Relaxed structures from a DFT study of HNMe2 adsorbed on bare bixbyite Y2O3(111)

They can include metastable forms and reference structures, such as a clean host or a free molecule. Learned potentials proposed many of the starting structures, and made any amorphous part.

A slab (C2H7NO72Y48), relaxed in r2SCAN+rVV10 with the first 40 atoms held:
130
Lattice="14.9658 0 0 -7.4829 12.9608 0 0 0 29" pbc="T T F"
O -0.028 6.558 5
O -1.793 9.699 5
O 1.81 9.658 5.001
O 3.585 6.307 5.317
O -3.818 6.697 5.316
O 0.222 12.912 5.317
O 9.199 3.11 5.449
O 7.665 6.412 5.45
O 10.955 0.029 5.457
O 5.573 3.434 5.451
O 2.027 3.454 5.459
O 9.457 9.473 5.458
Y 7.277 2.026 5.811
Y 9.565 5.29 5.811
Y 5.596 5.64 5.811
Y -0.003 8.639 5.75
Y -1.866 5.791 5.893
Y 3.393 8.45 5.894
Y -1.538 11.675 5.894
Y 11.103 2.109 6.04
Y 3.754 2.286 6.041
Y 1.62 5.535 6.039
Y 7.582 8.562 6.041
Y -3.504 8.785 6.039
Y 1.873 11.597 6.039
Y 0.318 2.337 6.259
Y -5.621 11.512 6.259
Y 5.294 12.068 6.259
O 1.976 0.774 6.368
O 13.301 1.325 6.368
O 7.161 10.857 6.368
O 5.379 0.816 6.641
O 11.563 4.25 6.64
O 5.496 7.889 6.642
O -0.355 4.382 6.806
O 3.86 10.463 6.805
O -3.515 11.072 6.805
O -1.696 7.598 7.076
O 1.743 7.694 7.076
O -0.058 10.624 7.076
O 7.555 2.28 7.977
O 5.684 5.276 7.977
O 9.209 5.404 7.979
O 10.993 1.898 8.212
O 3.625 2.483 8.215
O 7.82 8.573 8.215
O 0.287 2.112 8.439
O 2.006 5.129 8.357
O -4.048 8.653 8.36
O -5.804 11.651 8.441
O 2.033 12.134 8.358
O 5.504 12.156 8.438
Y 5.576 1.338 8.808
Y 13.132 1.412 8.828
Y 11.01 4.161 8.807
Y 5.852 7.457 8.81
Y 7.171 10.669 8.835
Y 2.13 0.879 8.853
Y -0.003 4.32 9.017
Y 7.482 4.319 9.014
Y -3.746 10.801 9.018
Y 3.739 10.798 9.017
Y 9.108 1.18 9.225
Y 3.95 4.477 9.215
Y 1.825 7.226 9.201
Y 9.384 7.3 9.229
Y -2.139 7.761 9.202
Y 0.306 10.929 9.201
O -0.295 6.527 9.601
O 1.972 9.443 9.596
O -1.687 9.947 9.599
O -2.016 3.509 9.672
O 5.444 9.463 9.678
O -3.44 12.944 9.679
O 7.14 0.063 9.821
O 11.336 6.151 9.825
O 3.965 6.743 9.819
O 5.759 3.237 10.051
O 9.281 3.364 10.056
O 7.406 6.354 10.06
O 13.211 0.942 10.953
O 1.688 1.034 10.976
O 7.535 10.97 10.961
O 0.336 4.254 11.227
O -3.978 10.527 11.231
O 3.618 11.132 11.23
O 9.46 0.747 11.395
O 3.41 4.388 11.374
O 9.583 7.819 11.401
O 1.661 7.314 11.662
O -1.98 7.86 11.678
O 0.314 10.74 11.671
Y -0.317 6.296 11.784
Y 2.183 9.53 11.775
Y -1.872 10.086 11.778
Y 7.373 0.075 11.993
Y -1.634 3.096 11.981
Y 11.208 6.349 11.997
Y 3.855 6.526 11.99
Y 5.604 10 11.998
Y -3.993 12.822 11.995
Y 11.566 0.185 12.139
Y 9.015 9.925 12.145
Y 1.87 2.901 12.174
Y 9.362 2.996 12.223
Y 5.397 3.35 12.215
Y 7.683 6.61 12.227
Y 0.003 0.006 12.277
O 7.294 2.225 12.593
O -2.03 5.178 12.599
O 9.387 5.203 12.593
O 5.757 5.529 12.601
O 4.003 8.606 12.584
O -1.983 12.123 12.582
O 3.828 1.939 12.72
O 11.372 2.328 12.72
O 7.255 8.684 12.725
O -5.698 11.898 13.048
O 5.666 11.94 13.034
O -0.012 2.074 13.053
H -0.08 4.896 14.248
H 1.371 5.958 14.24
N 1.75 3.91 14.523
C 0.898 5.082 14.705
H 1.204 3.089 14.786
H 3.602 4.811 14.935
H 3.544 3.057 15.171
C 2.985 3.984 15.303
H 0.733 5.328 15.762
H 2.799 4.156 16.371

A slab (C2H7NO72Y48), relaxed in r2SCAN+rVV10 with the first 40 atoms held:
130
Lattice="14.9658 0 0 -7.4829 12.9608 0 0 0 29" pbc="T T F"
O -0.028 6.558 5
O -1.793 9.699 5
O 1.81 9.658 5.001
O 3.585 6.307 5.317
O -3.818 6.697 5.316
O 0.222 12.912 5.317
O 9.199 3.11 5.449
O 7.665 6.412 5.45
O 10.955 0.029 5.457
O 5.573 3.434 5.451
O 2.027 3.454 5.459
O 9.457 9.473 5.458
Y 7.277 2.026 5.811
Y 9.565 5.29 5.811
Y 5.596 5.64 5.811
Y -0.003 8.639 5.75
Y -1.866 5.791 5.893
Y 3.393 8.45 5.894
Y -1.538 11.675 5.894
Y 11.103 2.109 6.04
Y 3.754 2.286 6.041
Y 1.62 5.535 6.039
Y 7.582 8.562 6.041
Y -3.504 8.785 6.039
Y 1.873 11.597 6.039
Y 0.318 2.337 6.259
Y -5.621 11.512 6.259
Y 5.294 12.068 6.259
O 1.976 0.774 6.368
O 13.301 1.325 6.368
O 7.161 10.857 6.368
O 5.379 0.816 6.641
O 11.563 4.25 6.64
O 5.496 7.889 6.642
O -0.355 4.382 6.806
O 3.86 10.463 6.805
O -3.515 11.072 6.805
O -1.696 7.598 7.076
O 1.743 7.694 7.076
O -0.058 10.624 7.076
O 7.557 2.28 7.976
O 5.684 5.277 7.977
O 9.21 5.406 7.979
O 10.994 1.899 8.213
O 3.626 2.483 8.214
O 7.819 8.572 8.216
O 0.288 2.111 8.439
O 2.006 5.129 8.355
O -4.05 8.653 8.36
O -5.804 11.651 8.441
O 2.033 12.133 8.358
O 5.504 12.156 8.438
Y 5.577 1.337 8.807
Y 13.132 1.412 8.829
Y 11.012 4.162 8.807
Y 5.85 7.456 8.811
Y 7.171 10.668 8.835
Y 2.131 0.879 8.854
Y 0.001 4.316 9.018
Y 7.483 4.319 9.011
Y -3.748 10.801 9.018
Y 3.739 10.798 9.018
Y 9.109 1.18 9.225
Y 3.95 4.477 9.216
Y 1.827 7.225 9.2
Y 9.382 7.3 9.231
Y -2.144 7.763 9.2
Y 0.306 10.928 9.201
O -0.297 6.527 9.593
O 1.973 9.441 9.597
O -1.688 9.949 9.597
O -2.013 3.512 9.674
O 5.444 9.464 9.679
O -3.438 12.943 9.677
O 7.141 0.062 9.821
O 11.335 6.151 9.827
O 3.963 6.742 9.823
O 5.763 3.236 10.046
O 9.282 3.365 10.056
O 7.405 6.353 10.062
O 13.21 0.942 10.952
O 1.692 1.032 10.977
O 7.536 10.967 10.961
O 0.343 4.259 11.232
O -3.979 10.527 11.231
O 3.618 11.131 11.232
O 9.462 0.746 11.394
O 3.413 4.383 11.372
O 9.582 7.818 11.404
O 1.652 7.313 11.673
O -1.986 7.862 11.67
O 0.315 10.739 11.67
Y -0.326 6.302 11.769
Y 2.183 9.529 11.775
Y -1.872 10.087 11.775
Y 7.375 0.074 11.993
Y -1.631 3.1 11.986
Y 11.207 6.348 11.999
Y 3.85 6.518 12.002
Y 5.603 9.998 11.998
Y -3.991 12.821 11.993
Y 11.567 0.185 12.139
Y 9.014 9.925 12.148
Y 1.872 2.896 12.186
Y 9.364 2.995 12.222
Y 5.403 3.347 12.208
Y 7.681 6.609 12.228
Y 0.002 0.007 12.272
O 7.298 2.223 12.591
O -2.024 5.185 12.605
O 9.386 5.202 12.593
O 5.757 5.526 12.608
O 4.002 8.602 12.586
O -1.981 12.122 12.582
O 3.839 1.937 12.713
O 11.373 2.329 12.721
O 7.255 8.684 12.727
O -0.013 2.072 13.044
O 5.667 11.938 13.033
O -5.698 11.901 13.05
H 2.038 6.023 14.141
N 1.815 3.962 14.508
H 0.803 4.043 14.584
H 3.532 5.16 14.614
C 2.453 5.243 14.792
H 1.659 2.012 15.241
H 3.293 2.681 15.267
C 2.242 2.91 15.443
H 2.322 5.574 15.831
H 2.1 3.209 16.488

A slab (C2H7NO72Y48), relaxed in r2SCAN+rVV10 with the first 40 atoms held:
130
Lattice="14.9658 0 0 -7.4829 12.9608 0 0 0 29" pbc="T T F"
O -0.028 6.558 5
O -1.793 9.699 5
O 1.81 9.658 5.001
O 3.585 6.307 5.317
O -3.818 6.697 5.316
O 0.222 12.912 5.317
O 9.199 3.11 5.449
O 7.665 6.412 5.45
O 10.955 0.029 5.457
O 5.573 3.434 5.451
O 2.027 3.454 5.459
O 9.457 9.473 5.458
Y 7.277 2.026 5.811
Y 9.565 5.29 5.811
Y 5.596 5.64 5.811
Y -0.003 8.639 5.75
Y -1.866 5.791 5.893
Y 3.393 8.45 5.894
Y -1.538 11.675 5.894
Y 11.103 2.109 6.04
Y 3.754 2.286 6.041
Y 1.62 5.535 6.039
Y 7.582 8.562 6.041
Y -3.504 8.785 6.039
Y 1.873 11.597 6.039
Y 0.318 2.337 6.259
Y -5.621 11.512 6.259
Y 5.294 12.068 6.259
O 1.976 0.774 6.368
O 13.301 1.325 6.368
O 7.161 10.857 6.368
O 5.379 0.816 6.641
O 11.563 4.25 6.64
O 5.496 7.889 6.642
O -0.355 4.382 6.806
O 3.86 10.463 6.805
O -3.515 11.072 6.805
O -1.696 7.598 7.076
O 1.743 7.694 7.076
O -0.058 10.624 7.076
O 7.549 2.286 7.976
O 5.675 5.274 7.979
O 9.207 5.406 7.976
O 10.997 1.9 8.212
O 3.626 2.485 8.215
O 7.819 8.572 8.212
O 0.286 2.108 8.442
O 2.005 5.127 8.361
O -4.048 8.656 8.359
O -5.802 11.649 8.438
O 2.033 12.133 8.355
O 5.504 12.154 8.44
Y 2.135 0.877 8.834
Y 5.578 1.338 8.81
Y 11.014 4.163 8.805
Y 5.849 7.455 8.808
Y 7.171 10.667 8.828
Y 13.129 1.405 8.858
Y -0.006 4.314 9.02
Y 7.479 4.321 9.012
Y -3.744 10.801 9.018
Y 3.739 10.802 9.018
Y 9.11 1.183 9.214
Y 3.946 4.476 9.229
Y 1.824 7.224 9.201
Y 9.383 7.3 9.225
Y -2.14 7.763 9.201
Y 0.307 10.93 9.2
O -0.297 6.524 9.599
O 1.972 9.44 9.598
O -1.685 9.949 9.598
O -2.017 3.511 9.683
O 5.443 9.462 9.673
O -3.441 12.945 9.678
O 7.141 0.061 9.817
O 11.335 6.155 9.82
O 3.964 6.74 9.825
O 9.281 3.373 10.046
O 5.755 3.236 10.06
O 7.405 6.356 10.056
O 7.54 10.969 10.95
O 1.693 1.044 10.959
O 13.203 0.95 10.983
O 0.345 4.25 11.233
O -3.971 10.53 11.233
O 3.618 11.124 11.233
O 9.462 0.767 11.367
O 3.397 4.387 11.399
O 9.581 7.824 11.393
O 1.658 7.309 11.673
O -1.98 7.865 11.673
O 0.318 10.74 11.672
Y -0.326 6.293 11.777
Y 2.183 9.529 11.777
Y -1.865 10.089 11.776
Y 7.391 0.077 11.995
Y -1.639 3.088 12.004
Y 11.207 6.354 11.993
Y 3.856 6.529 11.997
Y 5.608 9.995 11.983
Y -3.983 12.816 11.997
Y 1.856 2.845 12.146
Y 9.016 9.927 12.139
Y 11.51 0.158 12.202
Y 9.366 3.005 12.207
Y 5.395 3.349 12.226
Y 7.683 6.612 12.222
Y 14.953 0.001 12.268
O 7.301 2.229 12.604
O -2.037 5.181 12.581
O 9.387 5.209 12.589
O 5.761 5.527 12.593
O 4.003 8.61 12.596
O -1.972 12.13 12.583
O 3.812 1.942 12.727
O 7.257 8.685 12.723
O 11.359 2.336 12.759
O 0.02 2.077 13.046
O -5.696 11.902 13.032
O 5.695 11.916 13.036
H 1.05 11.957 14.278
H 8.646 0.788 14.354
N 2.989 12.701 14.556
H 3.146 10.615 14.771
C 1.546 12.808 14.765
H 10.911 0.573 14.943
H 4.621 11.511 15.097
C 3.542 11.522 15.238
H 1.26 12.771 15.824
H 3.281 11.502 16.303

A slab (C2H7NO72Y48), relaxed in r2SCAN+rVV10 with the first 40 atoms held:
130
Lattice="14.9658 0 0 -7.4829 12.9608 0 0 0 29" pbc="T T F"
O -0.028 6.558 5
O -1.793 9.699 5
O 1.81 9.658 5.001
O 3.585 6.307 5.317
O -3.818 6.697 5.316
O 0.222 12.912 5.317
O 9.199 3.11 5.449
O 7.665 6.412 5.45
O 10.955 0.029 5.457
O 5.573 3.434 5.451
O 2.027 3.454 5.459
O 9.457 9.473 5.458
Y 7.277 2.026 5.811
Y 9.565 5.29 5.811
Y 5.596 5.64 5.811
Y -0.003 8.639 5.75
Y -1.866 5.791 5.893
Y 3.393 8.45 5.894
Y -1.538 11.675 5.894
Y 11.103 2.109 6.04
Y 3.754 2.286 6.041
Y 1.62 5.535 6.039
Y 7.582 8.562 6.041
Y -3.504 8.785 6.039
Y 1.873 11.597 6.039
Y 0.318 2.337 6.259
Y -5.621 11.512 6.259
Y 5.294 12.068 6.259
O 1.976 0.774 6.368
O 13.301 1.325 6.368
O 7.161 10.857 6.368
O 5.379 0.816 6.641
O 11.563 4.25 6.64
O 5.496 7.889 6.642
O -0.355 4.382 6.806
O 3.86 10.463 6.805
O -3.515 11.072 6.805
O -1.696 7.598 7.076
O 1.743 7.694 7.076
O -0.058 10.624 7.076
O 7.553 2.281 7.979
O 5.683 5.273 7.976
O 9.207 5.402 7.978
O 10.994 1.896 8.213
O 3.624 2.482 8.215
O 7.82 8.576 8.215
O 0.29 2.11 8.439
O 2.006 5.127 8.357
O -4.042 8.652 8.361
O -5.801 11.645 8.44
O 2.033 12.137 8.357
O 5.506 12.156 8.439
Y 2.133 0.872 8.832
Y 5.575 1.339 8.809
Y 13.137 1.411 8.829
Y 11.009 4.16 8.806
Y 5.851 7.457 8.809
Y 7.171 10.67 8.839
Y -0.01 4.335 9.017
Y 7.48 4.319 9.015
Y -3.74 10.793 9.019
Y 3.739 10.798 9.015
Y 9.108 1.18 9.224
Y 3.947 4.481 9.217
Y 1.817 7.227 9.209
Y 9.386 7.301 9.223
Y -2.123 7.749 9.209
Y 0.306 10.929 9.199
O -0.29 6.523 9.607
O 1.973 9.452 9.587
O -1.682 9.939 9.605
O -2.02 3.503 9.671
O 5.446 9.463 9.683
O -3.442 12.943 9.681
O 7.138 0.063 9.822
O 11.336 6.152 9.819
O 3.97 6.739 9.817
O 5.754 3.237 10.054
O 9.28 3.364 10.057
O 7.406 6.354 10.057
O 13.223 0.942 10.962
O 1.679 1.026 10.961
O 7.53 10.982 10.968
O 0.337 4.235 11.217
O -3.974 10.526 11.234
O 3.624 11.133 11.229
O 9.46 0.745 11.394
O 3.396 4.386 11.383
O 9.577 7.822 11.392
O 1.675 7.335 11.621
O -1.974 7.854 11.708
O 0.315 10.742 11.674
Y 2.181 9.531 11.767
Y -1.866 10.077 11.783
Y -0.294 6.275 11.85
Y 7.374 0.074 11.993
Y -1.636 3.095 11.97
Y 11.208 6.352 11.988
Y 3.846 6.532 11.989
Y 5.599 10.001 12.002
Y -3.985 12.809 11.997
Y 11.564 0.184 12.137
Y 1.86 2.845 12.11
Y 9.012 9.923 12.14
Y 9.362 2.998 12.223
Y 5.393 3.351 12.217
Y 7.68 6.61 12.222
Y -0.003 0.004 12.299
O 7.292 2.226 12.588
O -2.059 5.155 12.585
O 9.383 5.205 12.592
O 5.753 5.527 12.593
O 3.998 8.61 12.6
O -1.982 12.12 12.586
O 3.807 1.943 12.716
O 11.372 2.323 12.72
O 7.253 8.686 12.723
O -5.698 11.898 13.043
O 5.665 11.944 13.044
O 0.026 2.109 13.061
H 2.51 4.968 13.955
H 0.177 4.629 14.245
N 0.513 5.592 14.229
H 2.302 6.644 14.52
C 1.923 5.621 14.614
H -1.358 6.243 14.879
H -0.043 7.43 15.078
C -0.312 6.373 15.158
H 2.097 5.29 15.644
H -0.176 6.068 16.202
